Relaxed structures from a DFT study of interstitial Cl in amorphous In-Zn oxide (In:Zn = 1:1)

They can include metastable forms and reference structures, such as a clean host or a free molecule. Learned potentials proposed many of the starting structures, and made any amorphous part.

A periodic cell (ClIn36O90Zn36, charge -1), relaxed in r2SCAN:
163
Lattice="12.7732 0 0 0 12.7732 0 0 0 12.7732" pbc="T T T"
O 4.058 2.68 0.145
O 8.951 5.278 0.14
O 10.917 9.512 0.081
O 5.114 8.791 0.179
O 1.995 0.273 0.31
O 7.103 0.916 0.336
Zn 9.887 6.953 0.357
Zn 3.513 11.837 0.363
Zn 1.856 9.421 0.455
Zn 6.55 11.825 0.45
O 0.952 7.76 0.593
In 0.17 11.958 0.613
O 8.28 8.034 1.034
Zn 5.586 1.887 1.095
Zn 0.056 2.42 1.088
O 6.162 5.718 1.132
O 3.209 5.8 1.139
In 9.208 9.955 1.12
Zn 8.954 1.04 1.221
O 11.76 3.99 1.246
Zn 7.455 4.159 1.342
Zn 12.078 8.635 1.414
O 3.127 10.33 1.546
O 9.29 11.986 1.668
O 4.463 0.36 1.764
O 12.23 0.719 1.761
O 9.056 2.969 1.799
O 1.726 3.251 1.843
O 0.404 10.274 1.793
O 11.037 7.071 1.921
In 2.666 1.365 2.061
Zn 1.983 6.971 2.11
Zn 4.758 4.991 2.245
In 4.941 9.528 2.216
Zn 7.036 7.065 2.295
O 6.474 11.02 2.354
O 5.816 3.316 2.462
Zn 11.99 5.424 2.479
O 5.343 7.743 3.087
O 0.879 5.893 3.34
O 9.43 9.559 3.333
Zn 5.109 12.227 3.334
Cl 7.32 1.055 3.418
In 1.953 10.491 3.379
In 8.414 11.481 3.478
O 1.791 12.76 3.519
In 10.119 3.168 3.604
O 8.14 6.173 3.559
O 2.241 8.286 3.606
In 12.435 0.198 3.843
In 2.002 4.16 3.798
In 9.955 7.177 3.771
O 3.889 5.065 3.941
O 4.04 10.656 3.904
O 3.067 2.3 4.009
O 10.843 5.052 4.108
O 11.906 2.199 4.201
In 5.107 2.629 4.291
O 11.73 8.222 4.335
O 10.565 12.155 4.345
In 4.066 7.095 4.638
O 0.242 10.924 4.678
In 11.017 10.112 4.755
O 4.866 0.526 4.967
In 0.743 7.422 4.99
O 9.194 2.32 5.256
Zn 7.731 5.98 5.449
In 2.651 0.776 5.486
O 8.147 11.801 5.481
Zn 9.63 0.474 5.687
O 1.244 3.847 5.675
O 5.822 6.447 5.763
Zn 4.226 10.587 5.792
O 9.522 6.777 5.871
Zn 6.385 12.549 5.946
O 2.478 6.676 6.022
Zn 10.843 5.36 6.142
In 12.411 2.675 6.195
Zn 7.668 2.937 6.18
O 5.607 3.2 6.156
O 4.212 8.679 6.182
O 0.588 0.84 6.406
Zn 0.845 10.92 6.538
O 2.687 11.613 6.451
O 5.967 10.708 6.568
O 12.516 6.313 6.667
O 10.101 9.832 6.678
O 0.892 8.926 6.753
Zn 8.056 10.331 6.8
Zn 5.903 8.092 6.858
O 7.66 4.712 6.963
O 7.084 1.211 7.122
O 10.993 3.747 7.206
In 1.523 5.196 7.237
O 3.371 1.543 7.346
In 5.388 5.015 7.27
Zn 9.54 7.996 7.322
O 10.23 0.192 7.521
In 2.774 8.394 7.618
O 7.629 8.444 7.594
Zn 10.745 11.115 8.025
In 5.335 1.818 8.115
O 3.401 4.65 8.122
In 12.574 7.837 8.171
O 12.699 11.269 8.213
Zn 3.038 12.372 8.237
Zn 0.149 0.506 8.35
In 8.442 0.535 8.519
O 0.865 3.517 8.487
O 5.176 6.887 8.529
Zn 5.788 10.796 8.488
O 7.768 11.31 8.5
Zn 2.65 2.797 8.622
O 4.877 12.469 8.726
Zn 7.804 4.179 8.841
O 1.694 6.872 8.771
Zn 10.541 2.945 8.878
O 10.66 7.553 8.854
O 5.84 3.76 8.98
O 2.966 9.93 9.05
O 8.718 2.525 9.341
In 7.059 7.617 9.507
O 1.708 0.014 9.594
O 11.813 1.574 9.601
In 3.519 6.085 9.707
O 8.32 5.785 9.784
O 5.98 9.549 9.946
O 10.353 10.784 9.931
In 1.067 10.769 10.02
Zn 10.226 6.016 10.141
O 6.201 1.464 10.227
O 3.508 2.014 10.214
O 0.115 8.808 10.153
In 0.114 3.58 10.41
In 8.206 10.65 10.41
Zn 4.882 0.15 10.602
O 10.894 4.179 10.574
O 8.745 12.768 10.572
O 8.614 8.586 10.684
In 10.821 0.149 10.835
In 10.775 8.902 10.795
In 5.112 3.187 11.04
In 4.126 9.596 10.983
Zn 2.047 1.091 11.236
O 1.291 5.183 11.227
O 3.159 7.615 11.183
In 7.947 1.805 11.337
In 0.82 7.172 11.347
O 4.107 4.984 11.358
O 6.361 6.944 11.375
O 12.468 11.881 11.433
Zn 7.515 5.429 11.609
O 11.241 6.95 11.573
O 2.3 10.473 11.712
O 4.954 11.584 11.904
O 0.958 2.573 12.008
O 7.005 3.579 12.049
O 9.966 1.675 12.253
Zn 7.066 8.575 12.331
O 7.713 10.494 12.439
In 4.651 6.717 12.61
In 10.255 3.716 12.682
In 2.491 4.112 12.708

A periodic cell (ClIn36O90Zn36, charge -1), relaxed in HSE06:
163
Lattice="12.7732 0 0 0 12.7732 0 0 0 12.7732" pbc="T T T"
O 4.089 2.714 0.092
O 8.961 5.27 0.147
O 10.894 9.5 0.076
O 5.089 8.778 0.186
O 2.005 0.29 0.314
O 7.092 0.924 0.325
Zn 9.88 6.962 0.368
Zn 6.559 11.824 0.444
Zn 3.519 11.854 0.38
Zn 1.859 9.444 0.469
O 0.967 7.773 0.585
In 0.199 11.975 0.602
O 8.267 8.054 1.028
Zn 5.562 1.893 1.086
Zn 0.08 2.44 1.069
O 6.163 5.722 1.141
O 3.218 5.801 1.11
In 9.204 9.957 1.114
Zn 8.927 1.046 1.221
O 11.776 3.997 1.206
Zn 7.455 4.159 1.331
Zn 12.079 8.63 1.377
O 3.126 10.349 1.559
O 9.249 11.981 1.668
O 4.429 0.394 1.788
O 12.274 0.725 1.755
O 9.062 2.97 1.821
O 1.758 3.238 1.848
O 0.403 10.294 1.776
O 11.033 7.076 1.936
In 2.623 1.341 2.112
Zn 1.979 6.948 2.105
Zn 4.758 4.989 2.247
In 4.922 9.521 2.215
Zn 7.029 7.08 2.302
O 6.446 11.01 2.346
O 5.798 3.306 2.472
Zn 11.974 5.411 2.472
O 5.332 7.762 3.106
O 0.869 5.878 3.332
O 9.427 9.575 3.323
Zn 5.08 12.206 3.325
Cl 7.297 1.039 3.409
In 1.936 10.479 3.382
In 8.391 11.463 3.469
In 10.101 3.151 3.627
O 8.141 6.216 3.576
O 2.208 8.29 3.596
O 1.77 12.756 3.55
In 12.416 0.182 3.82
In 2.011 4.165 3.802
In 9.966 7.157 3.786
O 3.851 5.115 3.914
O 4.013 10.638 3.91
O 3.059 2.298 4.04
O 10.83 5.028 4.102
O 11.879 2.166 4.21
In 5.109 2.567 4.276
O 10.566 12.142 4.336
O 11.71 8.214 4.369
In 4.061 7.104 4.65
O 0.227 10.914 4.673
In 11 10.107 4.752
O 4.855 0.5 4.963
In 0.731 7.414 4.979
O 9.164 2.296 5.243
In 2.651 0.771 5.511
Zn 7.73 5.994 5.462
O 8.132 11.785 5.46
Zn 9.618 0.452 5.678
O 1.231 3.866 5.667
O 5.807 6.434 5.764
Zn 4.229 10.577 5.795
O 9.533 6.762 5.885
O 2.456 6.695 6.003
Zn 6.383 12.544 5.955
O 5.612 3.187 6.112
Zn 10.859 5.351 6.15
In 12.424 2.671 6.17
Zn 7.648 2.917 6.176
O 4.204 8.67 6.213
O 0.614 0.869 6.439
Zn 0.838 10.92 6.536
O 2.683 11.611 6.459
O 5.96 10.715 6.586
O 12.53 6.308 6.674
O 10.093 9.842 6.671
O 0.864 8.923 6.76
Zn 8.043 10.332 6.81
Zn 5.889 8.052 6.893
O 7.65 4.695 6.955
O 7.07 1.197 7.143
O 11.015 3.72 7.192
In 5.403 4.981 7.245
In 1.539 5.206 7.225
Zn 9.543 8.005 7.319
O 3.391 1.543 7.351
O 10.204 0.182 7.516
In 2.737 8.426 7.606
O 7.627 8.44 7.601
Zn 10.748 11.118 8.029
In 5.335 1.793 8.14
O 3.42 4.675 8.09
In 12.585 7.815 8.177
O 12.703 11.276 8.22
Zn 3.044 12.362 8.25
Zn 0.17 0.508 8.37
In 8.443 0.537 8.524
O 0.896 3.567 8.524
O 5.24 6.845 8.536
Zn 5.8 10.796 8.509
O 7.773 11.311 8.522
Zn 2.671 2.821 8.61
O 4.877 12.462 8.748
Zn 7.803 4.179 8.837
O 1.725 6.88 8.755
O 10.679 7.552 8.845
Zn 10.561 2.934 8.879
O 5.837 3.734 8.957
O 2.94 9.931 9.051
O 8.727 2.523 9.333
In 7.074 7.62 9.519
O 1.717 0.002 9.612
O 11.822 1.569 9.609
In 3.566 6.107 9.67
O 8.324 5.783 9.786
O 5.946 9.523 9.95
O 10.372 10.772 9.937
In 1.061 10.767 10.023
Zn 10.23 6.019 10.149
O 6.214 1.466 10.233
O 3.533 2.015 10.195
O 0.126 8.793 10.155
In 0.131 3.63 10.424
In 8.253 10.657 10.412
O 8.774 0.004 10.566
Zn 4.891 0.161 10.616
O 10.911 4.177 10.576
O 8.62 8.6 10.665
In 10.833 0.171 10.84
In 10.783 8.891 10.792
In 5.125 3.202 11.019
In 4.112 9.595 10.982
Zn 2.063 1.115 11.228
O 3.175 7.612 11.158
In 7.95 1.806 11.331
O 4.114 4.998 11.317
O 1.278 5.204 11.276
In 0.873 7.193 11.347
O 6.375 6.951 11.384
O 12.453 11.883 11.445
Zn 7.53 5.436 11.61
O 11.225 6.962 11.576
O 2.294 10.463 11.704
O 4.947 11.589 11.917
O 0.982 2.597 11.99
O 7.016 3.581 12.03
O 9.952 1.691 12.253
Zn 7.048 8.596 12.328
O 7.725 10.501 12.421
In 4.661 6.707 12.593
In 10.255 3.718 12.682
In 2.515 4.115 12.699

A periodic cell (In36O90Zn36), relaxed in r2SCAN:
162
Lattice="12.7732 0 0 0 12.7732 0 0 0 12.7732" pbc="T T T"
O 10.93 9.529 0.065
O 8.965 5.254 0.182
O 5.122 8.777 0.239
O 2.002 0.319 0.326
O 7.183 0.899 0.43
Zn 9.896 6.937 0.371
Zn 3.498 11.854 0.365
O 4.199 3.011 0.474
Zn 1.858 9.444 0.456
Zn 6.633 11.81 0.515
O 0.936 7.791 0.593
In 0.169 12.002 0.637
Zn 0.024 2.438 1.097
O 11.851 4.092 1.101
O 6.143 5.641 1.141
O 3.146 5.795 1.116
O 8.279 7.997 1.059
In 9.231 9.913 1.13
Zn 9.094 1.04 1.216
Zn 5.676 1.846 1.185
Zn 7.542 4.147 1.417
Zn 12.076 8.655 1.417
O 3.129 10.348 1.555
O 4.458 0.387 1.746
O 9.239 11.985 1.692
O 12.209 0.748 1.805
O 9.136 2.913 1.82
O 0.395 10.302 1.794
O 1.697 3.233 1.854
Zn 4.7 4.579 1.927
O 11.042 7.088 1.935
In 2.657 1.372 2.115
Zn 1.977 6.988 2.095
Zn 7.005 6.982 2.31
In 4.941 9.556 2.251
O 6.483 11.113 2.438
Zn 11.979 5.41 2.466
O 6.107 3.148 2.595
O 5.409 7.796 3.14
O 0.878 5.892 3.319
O 9.438 9.531 3.329
Zn 5.07 12.271 3.341
In 1.943 10.496 3.38
In 8.436 11.433 3.492
O 1.783 12.761 3.545
O 8.152 6.099 3.558
O 2.237 8.306 3.568
In 10.034 3.162 3.698
In 2.012 4.181 3.775
O 4.016 4.89 3.782
In 9.948 7.155 3.775
In 12.427 0.194 3.894
O 4.033 10.7 3.908
O 3.047 2.293 4.05
O 10.848 5.023 4.102
In 5.044 2.858 4.348
O 10.545 12.106 4.337
O 11.725 2.104 4.38
O 11.725 8.19 4.382
In 4.145 6.965 4.575
O 0.245 10.921 4.701
In 11.037 10.086 4.762
O 5.021 0.671 4.86
O 8.764 2.112 4.945
In 0.782 7.421 4.963
O 8.065 11.905 5.408
In 2.686 0.792 5.527
Zn 7.755 5.908 5.458
Zn 9.62 0.5 5.639
O 1.247 3.834 5.642
O 5.839 6.364 5.775
Zn 4.252 10.529 5.775
O 2.526 6.568 5.87
O 9.521 6.758 5.88
Zn 6.341 12.62 5.983
Zn 10.874 5.362 6.145
Zn 7.579 2.899 6.194
O 4.247 8.623 6.153
In 12.466 2.666 6.286
O 5.522 3.203 6.273
O 0.636 0.817 6.42
Zn 0.898 10.917 6.543
O 2.751 11.617 6.453
O 5.968 10.762 6.574
O 12.549 6.294 6.663
O 0.962 8.909 6.729
O 10.035 9.863 6.653
Zn 5.924 8.024 6.846
Zn 8.029 10.374 6.763
O 7.681 4.652 6.986
O 10.871 3.667 7.112
O 7.049 1.219 7.212
In 1.573 5.195 7.189
Zn 9.524 8.009 7.314
O 3.383 1.506 7.428
In 5.396 5.014 7.364
O 10.22 0.2 7.46
In 2.842 8.423 7.626
O 7.613 8.445 7.604
Zn 10.755 11.125 7.996
In 5.322 1.834 8.227
O 3.391 4.643 8.159
In 12.614 7.836 8.15
O 12.714 11.249 8.208
Zn 3.083 12.306 8.282
Zn 0.19 0.487 8.357
O 0.823 3.491 8.403
In 8.472 0.522 8.524
Zn 5.805 10.774 8.487
O 7.788 11.302 8.495
O 5.156 6.894 8.554
Zn 2.643 2.811 8.662
O 1.754 6.901 8.682
O 10.686 7.573 8.826
O 4.912 12.463 8.815
Zn 10.521 2.947 8.855
Zn 7.819 4.169 8.882
O 3.001 9.974 9.049
O 5.854 3.766 9.071
O 8.712 2.5 9.377
In 7.054 7.615 9.529
O 1.73 0.015 9.605
O 11.806 1.562 9.566
In 3.465 6.082 9.746
O 8.314 5.785 9.817
O 10.371 10.81 9.915
O 5.992 9.563 9.974
In 1.075 10.77 10.038
Zn 10.224 6.038 10.114
O 0.133 8.802 10.147
O 6.131 1.487 10.362
O 3.381 2.238 10.378
In 0.115 3.568 10.357
In 8.218 10.636 10.414
O 10.899 4.191 10.519
O 8.723 12.758 10.593
O 8.638 8.585 10.671
Zn 5.108 12.738 10.684
In 10.827 0.138 10.817
In 10.787 8.912 10.775
In 4.137 9.572 11.015
In 5.113 3.23 11.147
O 1.31 5.207 11.104
Zn 2.013 1.095 11.237
O 3.147 7.635 11.207
In 7.956 1.801 11.376
O 4.097 5.017 11.395
O 6.361 6.955 11.406
In 0.766 7.166 11.382
O 12.489 11.906 11.449
O 11.236 6.953 11.568
Zn 7.508 5.436 11.666
O 2.328 10.504 11.719
O 0.92 2.603 12.006
O 5.016 11.497 12.026
O 7.039 3.568 12.091
O 10.009 1.673 12.237
Zn 7.065 8.562 12.37
O 7.745 10.465 12.462
In 10.29 3.727 12.637
In 2.419 4.128 12.673
In 4.642 6.717 12.657
